Relaxed structures from a DFT study of interstitial O near the interface of amorphous Al2O3 on amorphous InGaZnO4

They can include metastable forms and reference structures, such as a clean host or a free molecule. Learned potentials proposed many of the starting structures, and made any amorphous part.

A periodic cell (Al52Ga20In20O159Zn20, charge -1, net moment 1 μB), relaxed in r2SCAN:
271
Lattice="11 0 0 0 11 0 0 0 25.6374" pbc="T T T"
O 7.582 9.489 0.218
O 0.299 9.928 0.228
Ga 8.299 3.774 0.315
In 2.567 3.968 0.471
Zn 6.956 0.266 0.679
Zn 3.57 0.566 0.699
O 5.708 7.186 0.654
Ga 5.691 5.302 1.084
O 8.942 5.361 1.096
In 3.573 7.515 1.095
O 1.388 7.728 1.132
In 9.423 9.106 1.051
O 5.856 3.246 1.169
In 10.932 6.161 1.175
O 3.836 5.392 1.295
O 3.069 2.239 1.624
O 9.104 2.692 1.596
Zn 0.009 2.91 1.648
O 3.359 9.81 1.566
O 0.412 0.985 1.73
Zn 1.482 9.654 1.842
O 0.921 4.512 2.179
O 5.811 0.322 2.315
O 8.808 10.62 2.436
O 9.652 7.559 2.537
Ga 5.822 2.145 2.581
O 6.381 5.557 2.871
Zn 8.435 5.838 2.973
Ga 10.38 0.312 3.083
O 4.262 7.691 3.101
Ga 2.83 2.07 3.425
Zn 8.875 2.892 3.506
O 0.419 9.745 3.494
In 4.288 9.894 3.462
O 1.075 6.762 3.728
O 7.194 2.088 3.808
O 4.587 2.718 3.864
Zn 4.98 4.717 4.01
Ga 1.343 4.911 3.971
Ga 10.734 8.006 3.983
O 2.9 0.378 4.066
In 7.376 10.933 4.109
O 1.597 3.036 4.337
O 9.344 4.572 4.26
In 6.01 7.318 4.305
O 6.066 9.363 4.331
Zn 2.878 7.165 4.364
O 10.105 1.474 4.469
O 3.196 5.215 4.582
O 7.906 6.911 5.006
Zn 1.645 10.24 5.029
O 3.031 8.907 5.164
Ga 5.634 2.436 5.505
O 6.182 4.212 5.534
O 8.749 10.074 5.457
Zn 0.082 3 5.649
O 6.313 0.795 5.802
O 10.624 8.157 5.772
O 0.829 4.95 5.891
In 8.235 5.003 5.959
O 5.013 6.841 6.141
In 2.74 4.139 6.433
In 9.76 0.537 6.482
O 4.053 2.409 6.57
In 8.612 8.285 6.642
Zn 0.27 6.583 6.746
O 0.82 10.779 6.697
O 9.67 2.614 6.977
In 3.944 8.386 6.997
O 1.431 2.546 7.148
Zn 2.647 1.011 7.181
O 9.383 6.299 7.332
O 3.984 10.523 7.426
Zn 5.676 5.545 7.49
O 1.791 7.712 7.579
O 6.749 8.833 7.629
In 6.208 10.883 7.638
O 7.409 4.5 7.841
Ga 0.802 9.292 7.829
O 8.28 0.444 8.017
O 4.01 4.615 8.021
O 10.106 8.966 8.447
O 6.03 1.916 8.518
In 8.038 2.555 8.464
Ga 4.415 2.824 8.485
In 0.232 2.8 8.845
Zn 8.726 5.429 8.993
O 4.11 8.426 9.12
O 3.28 1.43 9.254
O 1.86 9.815 9.343
Ga 3.684 10.403 9.338
O 5.965 6.262 9.383
O 10.693 0.923 9.555
O 9.455 3.651 9.601
Zn 2.302 7.671 9.597
In 6.275 8.345 9.717
O 1.681 3.831 9.892
O 5.474 10.548 9.919
In 8.965 10.819 9.942
Ga 9.951 8.059 10.131
O 4.639 3.426 10.343
O 0.609 7.041 10.329
O 8.137 9.01 10.302
Ga 4.796 5.29 10.426
Zn 5.925 1.48 10.542
O 8.983 6.536 10.466
O 7.884 1.55 10.58
Zn 0.935 10.904 10.647
O 3.191 6.373 10.757
Ga 2.853 2.726 10.887
O 10.439 9.591 11.31
In 1.244 5.295 11.442
O 1.938 1.264 11.603
In 9.16 2.785 11.654
O 3.307 9.357 11.818
Ga 4.183 7.456 12.042
O 5.795 8.461 12.027
O 10.891 3.757 12.116
O 5.29 5.861 12.15
Zn 8.113 6.247 12.118
Zn 5.007 10.326 12.249
O 5.1 1.245 12.278
O 2.853 4.019 12.33
O 8.054 4.416 12.419
O 10.126 1.189 12.862
Ga 9.953 9.05 13.019
Ga 0.968 1.31 13.139
O 8.407 7.869 13.158
Zn 4.264 4.731 13.404
Ga 2.299 9.139 13.362
O 0.598 8.273 13.498
O 0.737 5.552 13.625
O 3.194 7.364 13.55
Ga 5.886 1.987 13.721
Ga 6.717 8.453 13.709
O 7.735 2.147 13.865
Al 0.001 3.998 13.859
O 6.303 10.211 14.045
O 1.518 10.774 13.98
O 5.824 3.796 14.08
Al 7.722 3.997 14.09
O 1.058 2.671 14.333
O 9.532 9.95 14.549
Al 0.708 6.927 14.64
In 9.287 1.055 14.826
O 9.491 3.852 14.821
O 7.489 5.565 15.008
O 3.138 9.247 15.138
O 5.781 7.608 15.197
O 4.135 5.694 15.326
Al 3.655 7.509 15.336
O 5.308 1.415 15.424
O 10.226 7.174 15.561
Al 1.961 10.431 15.714
Al 6.209 10.907 15.659
Al 5.843 5.684 15.787
O 1.989 6.768 15.802
O 3.09 3.406 15.858
Al 8.661 6.463 16.048
Al 9.867 8.931 15.958
Al 1.408 2.545 16.114
Al 2.507 5.06 16.139
O 7.846 0.259 16.252
O 2.24 1.014 16.33
O 8.237 8.232 16.344
O 10.554 1.885 16.414
Al 4.614 2.754 16.434
O 0.718 4.274 16.402
O 0.46 9.644 16.406
Al 9.866 3.581 16.668
O 5.757 4.106 16.782
O 5.551 9.741 16.79
Al 6.55 8.219 16.909
O 8.08 2.78 17.205
O 8.933 5.121 17.191
O 6.682 6.394 17.34
O 3.99 7.667 17.296
Al 7.298 4.294 17.618
O 2.728 10.16 17.7
Al 7.912 1.134 17.784
Al 4.207 9.317 17.841
O 2.623 5.217 17.906
O 4.296 1.939 17.956
O 1.54 2.547 18.124
Al 0.97 9.57 18.124
Al 2.635 1.052 18.173
Al 2.768 6.89 18.35
O 10.282 3.48 18.529
Al 1.14 4.327 18.504
O 1.394 7.937 18.584
O 10.216 9.084 18.65
O 6.492 0.529 18.656
Al 10.9 1.796 18.728
O 6.776 8.505 18.7
O 9.337 0.811 18.773
O 0.874 0.198 18.873
O 0.105 5.747 18.856
Al 7.214 6.787 19.128
Al 9.464 5.029 19.225
O 7.473 4.717 19.326
O 8.944 6.815 19.348
Al 10.701 7.423 19.292
Al 5.122 1.5 19.488
O 4.57 9.341 19.63
Al 9.491 10.305 19.691
Al 6.396 9.963 19.789
O 3.346 0.866 19.91
O 3.474 6.769 19.971
O 1.846 4.275 20.314
O 5.961 6.385 20.328
O 0.441 1.905 20.508
O 5.998 2.792 20.46
O 7.996 10.186 20.529
Al 0.982 0.191 20.759
Al 6.161 4.619 20.77
Al 4.864 7.76 20.753
O 5.579 0.34 20.892
O 2.063 9.743 20.858
O 9.784 4.702 20.958
Al 2.948 5.471 21.032
O 0.12 7.452 21.018
Al 3.763 10.442 20.969
O 10.44 10.388 21.129
Al 1.316 3.035 21.459
O 6.224 8.763 21.463
O 4.381 4.569 21.607
Al 6.605 1.652 21.825
Al 0.083 5.769 21.828
Al 1.674 8.163 21.782
O 3.64 8.289 22.015
O 1.862 6.286 22.168
Al 7.597 9.617 22.151
O 8.27 2.341 22.255
O 7.191 4.862 22.291
Al 8.867 4.196 22.391
O 2.702 2.463 22.483
O 1.025 0.442 22.573
O 0.476 4.001 22.647
O 3.879 10.942 22.773
Al 4.153 3.379 22.901
Al 10.617 10.24 22.906
O 6.992 0.103 23.022
O 9.063 9.08 23.011
O 5.621 2.411 23.123
O 9.801 5.939 23.104
Al 2.49 0.875 23.321
O 0.767 8.839 23.284
O 5.03 6.442 23.575
Al 4.154 7.914 23.64
Al 6.582 5.764 23.701
Al 9.287 7.462 23.772
Al 5.356 10.833 23.758
Al 8.715 1.735 23.88
O 10.005 0.544 24.202
O 9.319 3.553 24.198
O 7.584 7.166 24.195
Al 0.1 3.963 24.332
O 5.37 9.125 24.259
O 4.063 3.494 24.668
O 2.838 8.042 24.77
O 2.17 0.571 24.984
Al 5.721 2.665 25.015
Al 1.056 8.394 25.021
O 6.695 4.608 25.08
O 5.203 0.832 25.227
O 7.511 1.966 25.183
O 0.985 5.182 25.215
O 10.265 7.676 25.24
Al 6.569 8.225 25.211
O 0.594 2.604 25.339
Al 0.46 0.766 25.507

A periodic cell (Al52Ga20In20O159Zn20, charge +1, net moment 1 μB), relaxed in r2SCAN:
271
Lattice="11 0 0 0 11 0 0 0 25.6374" pbc="T T T"
O 7.575 9.489 0.227
O 0.281 9.93 0.247
Ga 8.297 3.763 0.308
In 2.574 3.962 0.49
O 5.698 7.195 0.646
Zn 6.959 0.263 0.692
Zn 3.553 0.55 0.686
In 9.415 9.106 1.046
Ga 5.694 5.312 1.061
O 8.968 5.343 1.079
In 3.578 7.523 1.084
O 1.395 7.733 1.141
O 5.855 3.245 1.168
In 10.947 6.16 1.164
O 3.841 5.392 1.328
O 3.088 2.216 1.64
O 9.087 2.676 1.604
Zn 10.989 2.913 1.641
O 3.339 9.834 1.611
O 0.414 0.99 1.745
Zn 1.464 9.656 1.846
O 0.923 4.496 2.179
O 5.823 0.298 2.36
O 8.781 10.63 2.444
O 9.636 7.562 2.529
Ga 5.78 2.132 2.558
O 6.393 5.581 2.848
Zn 8.439 5.84 2.925
Ga 10.355 0.325 3.073
O 4.287 7.724 3.09
Ga 2.832 2.04 3.432
Zn 8.84 2.905 3.494
O 0.384 9.751 3.492
In 4.261 9.906 3.503
O 1.039 6.746 3.716
O 7.144 2.126 3.812
O 4.583 2.71 3.872
Zn 4.964 4.721 3.924
Ga 1.325 4.906 3.963
Ga 10.716 8.006 3.97
In 7.363 10.943 4.11
O 2.9 0.391 4.193
O 9.355 4.578 4.239
O 1.63 3.04 4.349
Zn 2.86 7.15 4.272
In 6.021 7.348 4.269
O 10.097 1.491 4.473
O 3.195 5.221 4.55
O 6.012 9.415 4.482
O 7.923 6.938 4.963
Zn 1.578 10.199 5.03
O 2.945 8.857 5.138
O 8.761 10.082 5.445
Ga 5.734 2.457 5.459
O 6.156 4.276 5.491
Zn 0.109 2.979 5.614
O 10.651 8.165 5.774
O 6.612 0.935 5.931
O 0.837 4.933 5.901
In 8.252 5.037 5.915
O 5.051 6.859 6.109
In 2.792 4.074 6.346
In 9.775 0.552 6.457
O 4.152 2.363 6.546
In 8.642 8.272 6.556
Zn 0.269 6.565 6.722
O 0.822 10.767 6.731
In 3.868 8.312 6.937
Zn 2.755 0.949 7.035
O 9.731 2.638 7
O 1.507 2.539 7.127
Zn 5.626 5.414 7.32
O 9.363 6.351 7.348
O 4.144 10.419 7.302
O 1.731 7.699 7.625
In 6.342 10.843 7.64
O 7.4 4.454 7.743
O 7.029 8.842 7.789
Ga 0.814 9.315 7.9
O 3.984 4.538 8.016
O 8.436 0.418 8.115
In 8.069 2.581 8.406
Ga 4.414 2.733 8.486
O 6.062 1.881 8.586
In 0.254 3.091 8.709
O 10.127 9.08 8.653
Zn 8.441 5.615 8.956
O 4.186 8.346 9.049
O 3.317 1.216 9.08
O 5.958 6.143 9.225
Ga 3.866 10.25 9.206
O 1.956 9.802 9.351
O 10.936 1.19 9.517
O 9.467 3.95 9.514
Zn 2.252 7.61 9.587
In 6.3 8.186 9.647
O 5.678 10.421 9.829
In 9.368 10.952 9.948
Zn 1.629 0.586 10.048
O 1.677 3.891 10
Ga 9.996 7.909 10.147
O 8.309 7.102 10.233
O 4.598 3.434 10.329
Ga 4.72 5.307 10.278
O 8.045 1.679 10.447
O 0.492 6.916 10.398
Zn 6.1 1.344 10.517
O 3.211 6.389 10.743
Ga 2.946 3.03 11.102
O 9.758 9.369 11.312
In 9.145 3.126 11.456
O 2.337 1.381 11.639
In 1.23 5.296 11.587
O 3.412 9.327 11.843
O 5.444 5.904 11.984
Zn 7.492 6.336 11.973
Ga 4.24 7.485 11.966
O 5.925 8.459 11.965
O 9.556 0.799 12.17
O 5.293 1.201 12.234
O 10.944 3.507 12.267
Zn 5.055 10.309 12.317
O 8.142 4.608 12.436
O 2.85 4.179 12.52
O 10.453 0.924 13.126
Ga 9.797 8.907 13.113
Ga 1.417 1.311 13.159
O 8.305 7.742 13.242
Zn 4.387 4.849 13.413
O 0.569 8.279 13.44
Ga 2.346 9.064 13.356
O 3.285 7.302 13.504
O 0.532 5.569 13.584
Ga 5.991 1.978 13.711
Ga 6.696 8.439 13.798
O 7.845 2.14 13.85
O 5.914 3.791 13.975
Al 0.044 3.945 14.033
O 1.686 10.734 13.971
Al 7.782 4.029 14.075
O 6.257 10.188 14.089
O 1.054 2.529 14.384
Al 0.656 6.932 14.62
O 9.492 9.942 14.601
O 9.467 3.779 14.87
In 9.248 1.068 15.028
O 7.485 5.547 15.051
O 3.158 9.168 15.138
O 5.759 7.586 15.239
O 4.163 5.655 15.344
Al 3.676 7.454 15.336
O 5.329 1.431 15.398
O 10.219 7.204 15.588
O 1.99 6.722 15.704
Al 2.03 10.381 15.749
Al 6.162 10.897 15.705
O 3.098 3.384 15.869
Al 5.856 5.674 15.85
Al 9.859 8.944 16.043
O 0.683 4.253 16.125
Al 2.479 5.029 16.112
Al 8.656 6.469 16.061
Al 1.443 2.52 16.153
O 7.794 0.241 16.324
O 2.268 0.986 16.34
O 8.217 8.228 16.37
O 0.483 9.645 16.391
O 10.572 1.871 16.523
Al 4.619 2.738 16.45
Al 9.879 3.597 16.697
O 5.778 4.075 16.785
O 5.524 9.714 16.821
Al 6.545 8.208 16.957
O 8.099 2.761 17.247
O 8.944 5.125 17.207
O 3.963 7.617 17.314
O 6.675 6.381 17.378
Al 7.311 4.281 17.639
O 2.733 10.124 17.683
Al 7.877 1.132 17.857
O 2.537 5.198 17.881
Al 4.193 9.262 17.876
O 4.302 1.917 17.965
O 1.557 2.576 18.097
Al 0.975 9.563 18.119
Al 2.64 1.036 18.185
Al 2.746 6.854 18.379
O 10.329 3.503 18.529
O 1.384 7.927 18.582
O 10.202 9.083 18.607
O 6.463 0.508 18.692
Al 10.892 1.781 18.678
Al 1.169 4.301 18.674
O 6.766 8.489 18.734
O 0.891 0.202 18.842
O 9.33 0.799 18.79
O 0.126 5.736 18.911
Al 9.467 5.033 19.25
Al 7.216 6.772 19.163
O 7.486 4.71 19.345
Al 10.702 7.423 19.306
O 8.951 6.816 19.353
Al 5.104 1.484 19.518
O 4.555 9.315 19.652
Al 9.476 10.285 19.693
Al 6.379 9.943 19.829
O 3.336 0.848 19.918
O 3.467 6.728 19.988
O 1.885 4.242 20.373
O 5.957 6.366 20.351
O 0.454 1.912 20.469
O 5.993 2.778 20.473
O 7.989 10.176 20.544
Al 0.981 0.195 20.741
Al 6.16 4.603 20.797
Al 4.859 7.739 20.773
O 5.561 0.324 20.922
O 2.05 9.739 20.855
O 9.784 4.696 20.974
O 0.11 7.46 21.032
Al 3.751 10.42 20.992
Al 2.959 5.464 21.098
O 10.447 10.375 21.111
Al 1.305 2.993 21.502
O 6.219 8.753 21.476
O 4.391 4.557 21.647
Al 6.605 1.639 21.838
Al 0.072 5.771 21.849
Al 1.661 8.169 21.795
O 3.627 8.287 22.015
O 1.845 6.288 22.191
Al 7.595 9.607 22.17
O 8.267 2.333 22.261
O 7.192 4.851 22.307
Al 8.867 4.183 22.407
O 2.704 2.45 22.511
O 1.008 0.471 22.553
O 0.466 3.987 22.66
O 3.864 10.925 22.792
Al 4.153 3.359 22.927
Al 10.613 10.246 22.896
O 6.998 0.099 23.036
O 9.07 9.078 23.015
O 5.614 2.381 23.142
O 9.798 5.932 23.122
Al 2.475 0.857 23.328
O 0.773 8.863 23.291
O 5.029 6.457 23.573
Al 4.153 7.929 23.644
Al 6.58 5.771 23.702
Al 9.287 7.46 23.779
Al 5.353 10.843 23.764
Al 8.706 1.72 23.884
O 10.005 0.538 24.205
O 9.317 3.54 24.209
O 7.583 7.172 24.196
Al 0.098 3.958 24.346
O 5.37 9.134 24.26
O 4.068 3.488 24.691
O 2.838 8.062 24.777
O 2.149 0.548 24.987
Al 5.718 2.651 25.028
Al 1.054 8.407 25.025
O 6.695 4.619 25.088
O 7.506 1.961 25.191
O 1.001 5.173 25.22
O 10.274 7.676 25.242
Al 6.566 8.231 25.206
O 5.203 0.821 25.253
O 0.593 2.598 25.353
Al 0.445 0.764 25.514

A periodic cell (Al52Ga20In20O159Zn20, charge -2), relaxed in r2SCAN:
271
Lattice="11 0 0 0 11 0 0 0 25.6374" pbc="T T T"
O 7.575 9.476 0.204
O 0.305 9.913 0.201
Ga 8.313 3.776 0.316
In 2.569 3.963 0.474
Zn 6.959 0.255 0.69
Zn 3.57 0.581 0.727
O 5.717 7.171 0.664
In 9.424 9.086 1.025
Ga 5.685 5.288 1.104
O 8.939 5.373 1.084
In 3.581 7.517 1.098
O 1.387 7.719 1.128
O 5.837 3.239 1.185
In 10.937 6.147 1.195
O 3.83 5.396 1.289
O 9.129 2.708 1.592
Zn 0.033 2.895 1.639
O 3.363 9.806 1.57
O 0.415 0.966 1.691
O 3.044 2.247 1.656
Zn 1.484 9.655 1.824
O 0.947 4.492 2.19
O 5.793 0.32 2.315
O 8.798 10.605 2.391
O 9.644 7.558 2.536
Ga 5.847 2.144 2.611
O 6.382 5.549 2.888
Ga 10.372 0.295 3.031
Zn 8.431 5.839 2.974
O 4.27 7.688 3.107
Ga 2.833 2.091 3.467
Zn 8.913 2.918 3.521
O 0.413 9.741 3.47
In 4.273 9.896 3.481
O 1.068 6.756 3.709
O 7.263 2.044 3.767
O 4.605 2.702 3.895
Ga 1.37 4.913 3.98
Ga 10.733 8.009 3.974
O 2.873 0.38 4.058
Zn 5.021 4.69 4.07
In 7.359 10.912 4.074
O 9.378 4.622 4.225
Zn 2.868 7.175 4.341
In 6.007 7.3 4.338
O 6.061 9.341 4.324
O 10.171 1.482 4.394
O 1.62 3.061 4.42
O 3.232 5.243 4.604
Zn 1.607 10.265 5.036
O 7.891 6.886 5.072
O 2.987 8.915 5.141
O 8.722 10.092 5.446
O 6.235 4.149 5.545
Ga 5.594 2.419 5.592
O 6.231 0.742 5.746
Zn 0.054 3.131 5.739
O 10.633 8.203 5.76
O 0.867 5.018 5.906
In 8.291 4.926 6.002
O 5.062 6.95 6.229
In 9.717 0.663 6.343
In 2.74 4.191 6.484
O 3.978 2.446 6.59
O 9.345 2.819 6.637
In 8.641 8.278 6.639
O 0.764 10.844 6.691
Zn 0.297 6.644 6.76
In 3.863 8.445 7.005
Zn 2.59 1.086 7.221
O 1.317 2.617 7.247
O 9.445 6.335 7.344
O 3.953 10.584 7.357
Zn 5.714 5.713 7.625
O 1.759 7.798 7.588
In 6.261 10.93 7.634
O 7.396 4.661 7.917
O 7.032 8.957 7.894
Ga 0.784 9.396 7.877
O 8.383 0.556 7.957
O 4.065 4.674 8.016
O 6.089 1.999 8.341
In 8.079 2.695 8.428
Ga 4.477 2.892 8.509
O 10.108 9.013 8.582
Zn 8.742 5.595 9.046
In 0.399 2.855 9.123
O 4.167 8.519 9.108
O 3.368 1.48 9.276
O 1.89 9.891 9.329
Ga 3.725 10.459 9.26
O 9.564 3.789 9.522
O 6.015 6.399 9.509
Zn 2.381 7.655 9.572
O 10.799 0.96 9.651
O 5.529 10.649 9.79
In 9.077 10.851 9.806
In 6.373 8.503 9.898
O 1.943 3.834 9.961
Ga 10.249 7.928 10.187
O 4.828 3.465 10.342
O 0.717 6.87 10.323
O 7.943 1.697 10.428
O 8.662 7 10.354
Zn 6.035 1.45 10.535
Ga 4.894 5.329 10.518
O 3.302 6.372 10.777
Zn 1.006 10.84 10.757
Ga 3.074 2.691 11.014
O 7.893 9.737 11.037
O 10.511 9.456 11.293
In 1.475 5.229 11.528
O 2.002 1.268 11.622
In 9.164 2.837 11.632
Zn 7.611 6.27 11.941
O 3.125 9.362 11.906
O 10.949 3.754 12.045
O 5.622 8.588 12.02
Ga 4.102 7.511 12.052
O 5.058 1.296 12.232
O 5.463 5.977 12.208
O 3.022 3.971 12.391
O 8.104 4.493 12.373
Zn 4.765 10.402 12.401
Ga 9.048 9.346 12.492
O 10.144 1.239 12.802
Ga 0.985 1.326 13.13
O 8.109 7.811 13.105
Ga 2.119 9.087 13.449
Zn 4.329 4.807 13.463
O 0.833 5.495 13.615
O 3.138 7.296 13.567
Ga 5.884 2.02 13.688
Ga 6.514 8.452 13.747
O 7.745 2.161 13.764
Al 10.997 3.981 13.8
O 0.476 8.339 13.917
Al 7.739 4.042 14.043
O 6.134 10.234 14.046
O 1.525 10.819 14.008
O 5.871 3.809 14.062
O 9.336 9.987 14.193
O 1.044 2.679 14.332
Al 0.727 6.804 14.698
In 9.272 1.046 14.768
O 9.496 3.855 14.78
O 7.462 5.555 15.027
O 3.111 9.221 15.146
O 5.689 7.616 15.223
Al 10.093 8.811 15.307
O 5.296 1.462 15.4
O 4.145 5.67 15.358
Al 3.64 7.49 15.361
O 10.215 6.982 15.55
Al 1.95 10.427 15.729
Al 6.157 10.941 15.655
Al 5.849 5.718 15.833
O 3.086 3.384 15.873
O 2.002 6.715 15.866
Al 1.39 2.531 16.104
Al 8.621 6.477 16.064
O 8.274 8.272 16.119
O 7.806 0.279 16.191
Al 2.53 5.025 16.173
O 2.233 1.012 16.336
O 0.37 9.672 16.319
O 10.533 1.875 16.375
Al 4.616 2.768 16.449
O 0.718 4.256 16.436
Al 9.864 3.574 16.642
O 5.748 4.134 16.827
O 5.544 9.753 16.796
Al 6.672 8.311 16.876
O 8.078 2.748 17.176
O 8.913 5.095 17.196
O 6.74 6.477 17.317
O 3.963 7.645 17.309
Al 7.314 4.244 17.621
Al 7.923 1.102 17.747
O 2.686 10.13 17.668
Al 4.178 9.296 17.815
O 2.631 5.184 17.941
O 4.293 1.921 17.952
O 1.525 2.523 18.135
Al 0.846 9.551 18.052
Al 2.613 1.024 18.166
Al 2.719 6.881 18.33
O 10.267 3.457 18.524
Al 1.123 4.305 18.494
O 1.347 7.934 18.529
O 6.501 0.532 18.648
Al 10.892 1.78 18.736
O 6.863 8.558 18.678
O 10.204 9.077 18.744
O 9.329 0.802 18.769
O 0.857 0.173 18.861
O 0.101 5.728 18.867
Al 7.221 6.818 19.104
Al 9.458 5.011 19.216
O 7.459 4.695 19.321
Al 10.689 7.416 19.289
O 8.94 6.79 19.357
Al 5.119 1.49 19.478
O 4.581 9.327 19.606
Al 9.475 10.312 19.716
Al 6.405 9.973 19.776
O 3.336 0.843 19.899
O 3.429 6.782 19.966
O 1.832 4.261 20.322
O 5.944 6.389 20.277
O 0.444 1.882 20.514
O 5.983 2.782 20.462
O 7.981 10.231 20.561
Al 6.158 4.619 20.745
Al 4.847 7.756 20.727
Al 0.983 0.163 20.752
O 5.566 0.331 20.883
O 2.069 9.724 20.868
O 9.778 4.676 20.953
Al 2.937 5.463 21.018
O 0.13 7.423 21.015
Al 3.765 10.429 20.96
O 10.429 10.399 21.152
O 6.227 8.744 21.445
Al 1.317 3.014 21.46
O 4.38 4.574 21.597
Al 6.593 1.641 21.824
Al 0.086 5.743 21.816
Al 1.675 8.14 21.776
O 3.648 8.27 22.013
O 1.866 6.266 22.18
Al 7.583 9.61 22.157
O 8.258 2.332 22.261
O 7.182 4.862 22.277
Al 8.857 4.185 22.383
O 2.713 2.454 22.48
O 1.038 0.425 22.58
O 0.478 3.984 22.646
O 3.885 10.928 22.772
Al 4.155 3.383 22.898
Al 10.62 10.23 22.911
O 6.972 0.092 23.029
O 9.054 9.067 23.015
O 5.621 2.413 23.127
O 9.801 5.921 23.094
Al 2.502 0.867 23.32
O 0.763 8.818 23.278
O 5.029 6.42 23.596
Al 4.154 7.893 23.637
Al 6.581 5.743 23.704
Al 9.287 7.445 23.763
Al 5.347 10.817 23.774
Al 8.709 1.73 23.884
O 10.003 0.539 24.198
O 9.316 3.545 24.195
O 7.585 7.144 24.193
Al 0.097 3.96 24.328
O 5.368 9.104 24.259
O 4.061 3.489 24.669
O 2.841 8.029 24.769
O 2.189 0.571 24.987
Al 5.722 2.661 25.023
Al 1.056 8.373 25.013
O 6.695 4.585 25.084
O 5.197 0.826 25.234
O 7.51 1.955 25.194
O 0.976 5.175 25.224
O 10.266 7.656 25.233
Al 6.569 8.203 25.208
O 0.603 2.597 25.322
Al 0.469 0.757 25.483
